Relaxed structures: I4/m Nb21S8(100) on Fm-3m NdSb(100)

2 cells of Nb21S8(100) on 5 of NdSb(100), with [001] along [001]; the film is strained by −4.9% and −5.0% in the plane and +5.8% along its normal. The learned potential PET-MAD placed the film on the substrate, for up to three pairs of terminations. DFT then relaxed up to 6 Å on each side of the interface, with the rest of the substrate held and the rest of the film rigid, and the same atoms of each slab alone.

The interface (84 Nb, 20 Nd, 32 S and 20 Sb atoms), relaxed in r2SCAN+rVV10:
156
Lattice="4.5158 4.5158 0 -13.5475 9.0317 0 0 0 43.2" pbc="T T F"
Sb -0.003 0.017 7.193
Sb -4.519 4.532 7.193
Sb -0.003 4.532 7.193
Sb -9.035 9.048 7.193
Sb -4.519 9.048 7.193
Nd -2.258 2.276 7.348
Nd 2.258 2.276 7.348
Nd -6.774 6.792 7.348
Nd -2.258 6.792 7.348
Nd -6.774 11.307 7.348
Nd 0 0.011 10.508
Sb -2.262 2.27 10.524
Sb 2.254 2.27 10.524
Nd -4.516 4.527 10.508
Nd 0 4.527 10.508
Sb -6.778 6.786 10.524
Sb -2.262 6.786 10.524
Nd -9.032 9.043 10.508
Nd -4.516 9.043 10.508
Sb -6.778 11.302 10.524
Sb -4.535 4.546 13.637
Nd -6.779 11.307 13.643
Nd -2.24 2.253 13.669
Nd 2.244 2.284 13.711
Sb -0.013 4.542 13.672
Nd -6.793 6.805 13.688
Nd -2.27 6.796 13.659
Sb -13.528 9.025 13.653
Sb -4.537 9.064 13.67
Sb -9.034 9.046 13.785
Nd -4.483 4.495 16.69
Sb -1.993 2.012 16.811
Nd -0.062 4.597 16.834
Nd -4.631 9.163 16.75
Nd -8.84 13.37 16.756
Sb -2.475 7.001 16.865
Nd -9.074 9.09 16.973
Sb 2.204 2.328 17.055
Sb -6.799 6.813 17.355
Sb -6.729 11.262 17.722
Nb 0.122 2.077 19.173
Nb 2.461 4.416 19.172
S -1.537 3.858 19.324
S 0.682 6.077 19.322
Nb -6.774 4.545 19.417
Nb -1.729 6.274 19.403
Nb -4.532 6.789 19.411
Nb -3.978 4.006 19.529
Nb -8.976 6.76 19.538
Nb -6.741 8.992 19.537
S -11.892 9.639 20.22
S -9.625 11.906 20.219
S -4.465 8.998 20.479
S -6.715 6.733 20.6
Nb -9.446 9.461 20.743
Nb -7.18 11.711 20.664
Nb -2.114 2.137 21.049
Nb 0.192 4.349 21.047
Nb -2.584 4.88 21.653
Nb -0.342 7.121 21.652
Nb -0.271 0.284 21.832
Nb 2.021 2.507 21.905
S -9.555 7.278 21.873
S -7.263 9.57 21.872
Nb -5.223 5.246 22.081
Nb -2.967 7.506 22.07
Nb -7.902 5.648 22.547
Nb -5.629 7.922 22.548
Nb -11.109 8.849 23.003
Nb -8.834 11.124 23.003
Nb -0.707 2.985 23.432
Nb 1.548 5.24 23.433
Nb -3.436 3.455 23.919
Nb -1.172 5.707 23.913
Nb -8.393 8.406 23.871
Nb -6.129 10.658 23.902
S 0.912 1.356 24.04
S 3.175 3.618 24.04
Nb -3.77 6.054 24.476
Nb -1.513 8.312 24.476
Nb -6.429 6.462 25.019
Nb -4.171 8.72 25.019
S -1.912 1.924 25.357
S 0.346 4.182 25.357
S -10.355 8.111 25.422
S -8.097 10.369 25.422
Nb -10.533 10.55 25.416
Nb -8.275 12.807 25.416
Nb -1.893 4.172 26.287
Nb 0.365 6.43 26.287
Nb 0.319 1.957 26.436
Nb 2.577 4.215 26.436
Nb -8.862 6.61 26.508
Nb -6.604 8.868 26.508
S -7.005 4.787 26.732
S -4.747 7.045 26.732
Nb -4.542 4.568 27.026
Nb -2.284 6.826 27.026
Nb -10.916 8.68 27.832
Nb -8.658 10.938 27.832
S -8.455 8.46 28.12
S -6.197 10.718 28.12
Nb -2.236 2.271 28.42
Nb 0.022 4.529 28.42
Nb -6.599 6.628 28.353
Nb -4.341 8.886 28.353
Nb -0.02 0.043 28.563
Nb 2.238 2.301 28.563
Nb -2.667 4.956 29.445
S -5.099 5.139 29.437
Nb -0.409 7.214 29.445
S -2.841 7.397 29.437
S -0.002 2.296 29.489
S 2.256 4.554 29.489
Nb -9.034 6.786 29.829
Nb -6.777 9.044 29.829
Nb -9.432 9.432 30.424
Nb -7.174 11.69 30.424
S -2.81 2.842 30.749
S -0.552 5.1 30.749
Nb -7.063 4.839 30.948
Nb -4.805 7.097 30.948
Nb -12.046 9.801 30.93
Nb -9.788 12.059 30.93
Nb -1.206 1.229 31.517
Nb 1.052 3.487 31.517
Nb -4.352 4.376 31.86
Nb -2.094 6.634 31.86
Nb -7.576 7.594 32.347
Nb -5.318 9.852 32.347
Nb -1.666 3.952 32.734
Nb 0.592 6.21 32.734
Nb -10.231 7.988 32.802
Nb -7.973 10.246 32.802
S -5.949 5.983 32.858
S -3.691 8.241 32.858
Nb -10.555 10.572 33.291
Nb -8.297 12.83 33.291
Nb 0.389 1.889 33.91
Nb 2.647 4.147 33.91
Nb -3.815 6.104 34.064
Nb -1.557 8.362 34.064
S -3.625 3.654 34.362
S -1.368 5.912 34.362
S -8.736 6.5 34.359
S -6.479 8.758 34.359
Nb -1.985 2.012 34.94
Nb 0.273 4.27 34.94
Nb -6.434 6.456 35.123
Nb -4.176 8.714 35.123
Nb -8.778 8.798 35.153
Nb -6.52 11.056 35.153
Nb -11.423 9.186 35.707
Nb -9.165 11.444 35.707
S -0.355 0.372 35.846
S 1.903 2.63 35.846

The strained slab of I4/m Nb21S8(100) alone (84 Nb and 32 S atoms), relaxed in r2SCAN+rVV10:
116
Lattice="4.5158 4.5158 0 -13.5475 9.0317 0 0 0 30.24" pbc="T T F"
S -1.602 3.885 6.677
S 0.658 6.145 6.677
Nb -4.111 4.137 6.866
Nb -1.851 6.393 6.868
Nb -6.757 4.526 7.318
Nb -4.499 6.784 7.318
Nb -9.05 6.823 7.408
Nb -6.792 9.081 7.408
Nb 0.064 2.197 7.522
Nb 2.343 4.477 7.522
S -11.855 9.621 8.065
S -9.597 11.879 8.065
S -6.762 6.79 8.248
S -4.504 9.048 8.248
Nb -9.419 9.442 8.512
Nb -7.159 11.699 8.514
Nb -2.309 2.335 8.601
Nb -0.043 4.585 8.595
Nb -2.674 4.962 9.196
Nb -0.418 7.218 9.196
Nb -5.247 5.279 9.748
S -9.527 7.289 9.674
Nb -2.989 7.536 9.749
S -7.269 9.546 9.674
Nb -0.232 0.26 9.79
Nb 2.026 2.518 9.794
Nb -7.899 5.671 10.276
Nb -5.642 7.929 10.276
Nb -11.115 8.881 10.727
Nb -8.857 11.139 10.728
Nb -0.731 3.012 10.972
Nb 1.527 5.27 10.972
Nb -3.426 3.453 11.549
Nb -1.168 5.71 11.548
Nb -8.417 8.437 11.618
Nb -6.159 10.694 11.619
S 0.872 1.409 11.797
S 3.13 3.667 11.797
Nb -3.765 6.056 12.136
Nb -1.507 8.314 12.136
Nb -6.448 6.489 12.713
Nb -4.19 8.746 12.713
S -1.932 1.951 13.051
S 0.326 4.208 13.051
S -10.374 8.138 13.116
S -8.117 10.396 13.116
Nb -10.553 10.576 13.109
Nb -8.295 12.834 13.109
Nb -1.913 4.198 13.981
Nb 0.345 6.456 13.981
Nb 0.299 1.983 14.13
Nb 2.557 4.241 14.13
Nb -8.882 6.637 14.201
Nb -6.624 8.895 14.201
S -7.025 4.814 14.426
S -4.767 7.071 14.426
Nb -4.561 4.594 14.72
Nb -2.303 6.852 14.72
Nb -10.936 8.706 15.526
Nb -8.678 10.964 15.526
S -8.475 8.487 15.814
S -6.217 10.745 15.814
Nb -6.618 6.655 16.047
Nb -4.36 8.913 16.047
Nb -2.256 2.298 16.114
Nb 0.002 4.556 16.114
Nb -0.039 0.069 16.257
Nb 2.219 2.327 16.257
Nb -2.687 4.982 17.138
S -5.119 5.166 17.131
Nb -0.429 7.24 17.138
S -2.861 7.424 17.131
S -0.022 2.322 17.183
S 2.236 4.58 17.183
Nb -9.054 6.813 17.523
Nb -6.796 9.07 17.523
Nb -9.452 9.458 18.118
Nb -7.194 11.716 18.118
S -2.83 2.869 18.443
S -0.572 5.127 18.443
Nb -7.083 4.866 18.642
Nb -4.825 7.124 18.642
Nb -12.066 9.828 18.624
Nb -9.808 12.086 18.624
Nb -1.226 1.256 19.211
Nb 1.032 3.514 19.211
Nb -4.372 4.403 19.554
Nb -2.114 6.661 19.554
Nb -7.595 7.621 20.041
Nb -5.337 9.879 20.041
Nb -1.686 3.979 20.428
Nb 0.572 6.237 20.428
Nb -10.25 8.015 20.495
Nb -7.992 10.272 20.495
S -5.969 6.009 20.552
S -3.711 8.267 20.552
Nb -10.575 10.599 20.985
Nb -8.317 12.857 20.985
Nb 0.37 1.915 21.604
Nb 2.628 4.173 21.604
Nb -3.834 6.13 21.758
Nb -1.576 8.388 21.758
S -3.645 3.68 22.056
S -1.387 5.938 22.056
S -8.756 6.527 22.053
S -6.498 8.785 22.053
Nb -2.004 2.038 22.634
Nb 0.254 4.296 22.634
Nb -6.454 6.482 22.817
Nb -4.196 8.74 22.817
Nb -8.798 8.825 22.847
Nb -6.54 11.082 22.847
Nb -11.442 9.213 23.401
Nb -9.184 11.471 23.401
S -0.375 0.399 23.54
S 1.883 2.657 23.54
